Relaxed surfaces of AuCu4Sc5O10 (R-3m)

Miller indices refer to the conventional cell with roughly a = 3.2 Å, c = 86.4 Å. A slab's termination, or an adsorbate's site, needn't be the most stable one. Unless it was free, the lattice is the bulk crystal's, which may come from another functional.

A (1 0 -1 10) slab (4 Au, 16 Cu, 40 O and 20 Sc atoms), relaxed in r2SCAN:
80
Lattice="3.2272 0 0 0 30.2631 0 0 0 24.1326" pbc="T T F"
O 0 1.929 7.536
O 0 7.883 7.626
O 0 13.86 7.643
O 0 19.836 7.662
O 0 25.808 7.67
Au 0 30.255 8.127
Sc 1.614 2.949 8.16
Cu 0 6.16 8.175
Sc 1.614 8.94 8.198
Cu 0 12.142 8.208
Sc 1.614 14.915 8.216
Cu 0 18.118 8.226
Sc 1.614 20.891 8.234
Cu 0 24.092 8.24
Sc 1.614 26.867 8.232
O 0 4.381 8.565
O 0 10.364 8.602
O 0 16.34 8.62
O 0 22.316 8.637
O 0 28.282 8.64
O 1.614 2.837 10.182
O 1.614 8.791 10.217
O 1.614 14.765 10.236
O 1.614 20.743 10.255
O 1.614 26.723 10.257
Sc 0 4.159 10.658
Sc 0 10.116 10.691
Sc 0 16.092 10.708
Sc 0 22.072 10.725
Sc 0 28.053 10.731
Au 1.614 0.886 10.789
Cu 1.614 7.055 10.772
Cu 1.614 13.026 10.784
Cu 1.614 19.004 10.802
Cu 1.614 24.983 10.811
O 1.614 5.322 11.314
O 1.614 11.291 11.329
O 1.614 17.268 11.345
O 1.614 23.249 11.361
O 1.614 29.203 11.393
O 0 3.641 12.74
O 0 9.595 12.771
O 0 15.576 12.788
O 0 21.553 12.804
O 0 27.522 12.818
Au 0 1.695 13.343
Cu 0 7.861 13.322
Cu 0 13.841 13.331
Cu 0 19.818 13.348
Sc 1.614 4.791 13.401
Sc 1.614 10.773 13.408
Sc 1.614 16.752 13.424
Sc 1.614 22.728 13.442
Cu 0 25.789 13.361
Sc 1.614 28.685 13.475
O 0 6.122 13.875
O 0 12.101 13.878
O 0 18.079 13.897
O 0 24.053 13.915
O 0 30.007 13.951
O 1.614 4.562 15.492
O 1.614 10.528 15.496
O 1.614 16.504 15.513
O 1.614 22.48 15.531
O 1.614 28.463 15.568
Sc 0 5.977 15.9
Cu 1.614 8.752 15.893
Sc 0 11.953 15.898
Cu 1.614 14.726 15.907
Sc 0 17.929 15.916
Cu 1.614 20.702 15.925
Sc 0 23.905 15.935
Au 1.614 2.589 16.006
Cu 1.614 26.684 15.957
Sc 0 29.895 15.973
O 1.614 7.036 16.463
O 1.614 13.008 16.471
O 1.614 18.984 16.489
O 1.614 24.961 16.507
O 1.614 0.652 16.596

A (10-17) slab (4 Au, 16 Cu, 40 O and 20 Sc atoms), relaxed in r2SCAN with the first 31 atoms held:
80
Lattice="3.2272 0 0 -1.6136 29.5227 0 0 0 26.7039" pbc="T T F"
O 1.614 14.498 11.303
Sc 0 9.736 11.427
O 1.614 4.973 11.55
Cu 1.614 12.711 11.708
O 1.614 20.45 11.866
Sc 0 15.687 11.989
O 1.614 10.925 12.112
Cu 1.614 18.663 12.27
O 1.614 26.402 12.428
Sc 0 21.639 12.551
O 1.614 16.877 12.675
Cu 1.614 24.615 12.833
O 0 3.223 12.902
Sc 0 27.593 13.114
O 1.614 22.828 13.237
Au 0 1.235 13.352
O 0 9.164 13.467
Sc 1.614 4.4 13.59
O 1.614 28.769 13.802
Cu 0 7.377 13.871
O 0 15.115 14.029
Sc 1.614 10.353 14.152
O 0 5.591 14.276
Cu 0 13.329 14.434
O 0 21.067 14.591
Sc 1.614 16.305 14.715
O 0 11.542 14.838
Cu 0 19.281 14.996
O 0 27.019 15.154
Sc 1.614 22.257 15.277
O 0 17.494 15.401
O 0 2.222 7.311
O 0 7.945 8.129
Sc 1.614 3.063 8.158
Au 0 0.395 8.463
Cu 0 6.192 8.582
O 0 13.872 8.688
O 0 4.389 8.84
Sc 1.614 8.949 8.793
Cu 0 12.109 9.125
O 0 19.821 9.243
Sc 1.614 14.9 9.327
O 0 10.297 9.377
Cu 0 18.056 9.672
O 0 25.76 9.802
O 0 16.248 9.92
Sc 1.614 20.843 9.888
O 1.614 2.576 10.206
Cu 0 23.997 10.239
Sc 1.614 26.765 10.43
O 0 22.192 10.478
Au 1.614 0.578 10.713
O 1.614 8.523 10.784
Sc 0 3.833 10.851
O 0 28.123 11.049
Cu 1.614 6.738 11.128
O 1.614 3.871 15.642
Cu 0 25.265 15.591
O 0 23.469 15.911
Sc 1.614 28.182 15.936
Au 1.614 1.872 15.984
O 1.614 9.795 16.217
Sc 0 5.195 16.267
Cu 1.614 7.989 16.457
O 0 29.435 16.475
Sc 0 11.141 16.817
O 1.614 15.74 16.78
O 1.614 6.227 16.879
Cu 1.614 13.932 17.027
O 1.614 21.69 17.319
Sc 0 17.091 17.377
O 1.614 12.167 17.453
Cu 1.614 19.881 17.572
Sc 0 23.053 17.906
O 1.614 27.589 17.86
O 1.614 18.117 18.011
Cu 1.614 25.807 18.109
O 1.614 24.047 18.563
Sc 0 29.102 18.59
O 0 0.381 19.237

A (1 0 -1 10) slab (6 Au, 24 Cu, 60 O and 30 Sc atoms), relaxed in r2SCAN with the first 40 atoms held:
120
Lattice="3.2272 0 0 0 30.2631 0 0 0 29.4509" pbc="T T F"
O 0 3.661 12.768
O 0 9.628 12.796
O 0 15.606 12.82
O 0 21.584 12.844
O 0 27.562 12.868
Sc 1.614 4.894 13.348
Au 0 1.721 13.396
Cu 0 7.885 13.36
Sc 1.614 10.874 13.372
Cu 0 13.863 13.384
Sc 1.614 16.852 13.396
Cu 0 19.841 13.408
Sc 1.614 22.83 13.42
Cu 0 25.82 13.432
Sc 1.614 28.81 13.443
O 0 6.142 13.924
O 0 12.12 13.948
O 0 18.099 13.972
O 0 24.077 13.996
O 0 30.044 14.024
O 1.614 4.521 15.427
O 1.614 10.488 15.455
O 1.614 16.466 15.479
O 1.614 22.445 15.503
O 1.614 28.423 15.527
Sc 0 5.754 16.007
Cu 1.614 8.745 16.019
Sc 0 11.734 16.031
Cu 1.614 14.723 16.043
Au 1.614 2.581 16.055
Sc 0 17.713 16.055
Cu 1.614 20.702 16.067
Sc 0 23.691 16.079
Cu 1.614 26.68 16.091
Sc 0 29.671 16.103
O 1.614 7.002 16.583
O 1.614 12.981 16.607
O 1.614 18.959 16.631
O 1.614 0.641 16.683
O 1.614 24.937 16.655
O 0 1.919 7.534
O 0 7.877 7.63
O 0 13.859 7.65
O 0 19.837 7.673
O 0 25.808 7.683
Au 0 30.245 8.13
Sc 1.614 2.945 8.151
Cu 0 6.152 8.18
Sc 1.614 8.94 8.192
Cu 0 12.138 8.213
Sc 1.614 14.921 8.216
Cu 0 18.117 8.238
Sc 1.614 20.897 8.241
Sc 1.614 26.873 8.238
Cu 0 24.091 8.257
O 0 4.369 8.568
O 0 10.358 8.607
O 0 16.337 8.633
O 0 22.313 8.657
O 0 28.276 8.664
O 1.614 2.818 10.176
O 1.614 8.779 10.214
O 1.614 14.756 10.238
O 1.614 20.733 10.263
O 1.614 26.707 10.266
Sc 0 4.111 10.667
Cu 1.614 7.039 10.735
Sc 0 10.081 10.703
Sc 0 16.057 10.728
Au 1.614 0.877 10.785
Cu 1.614 13.014 10.757
Cu 1.614 18.991 10.781
Sc 0 22.035 10.752
Cu 1.614 24.967 10.791
Sc 0 28.007 10.762
O 1.614 5.308 11.274
O 1.614 11.284 11.3
O 1.614 17.261 11.325
O 1.614 23.24 11.348
O 1.614 29.194 11.37
O 0 5.371 18.081
O 0 11.324 18.103
O 0 17.304 18.126
O 0 23.281 18.15
O 0 29.257 18.177
Au 0 3.425 18.666
Sc 1.614 6.557 18.689
Cu 0 9.598 18.66
Sc 1.614 12.53 18.699
Cu 0 15.574 18.669
Sc 1.614 18.508 18.723
Cu 0 21.551 18.694
Sc 1.614 24.484 18.748
Cu 0 27.526 18.715
Sc 1.614 0.191 18.784
O 0 7.857 19.185
O 0 13.832 19.188
O 0 19.809 19.213
O 0 25.786 19.237
O 0 1.484 19.275
O 1.614 6.288 20.787
O 1.614 12.252 20.793
O 1.614 18.228 20.818
O 1.614 24.207 20.844
O 1.614 30.195 20.883
Sc 0 7.692 21.213
Cu 1.614 10.474 21.194
Sc 0 13.668 21.21
Cu 1.614 16.448 21.213
Sc 0 19.644 21.235
Cu 1.614 22.427 21.237
Sc 0 1.356 21.3
Au 1.614 4.319 21.32
Sc 0 25.625 21.259
Cu 1.614 28.413 21.271
O 1.614 8.757 21.768
O 1.614 14.728 21.778
O 1.614 20.705 21.801
O 1.614 26.688 21.821
O 1.614 2.383 21.917
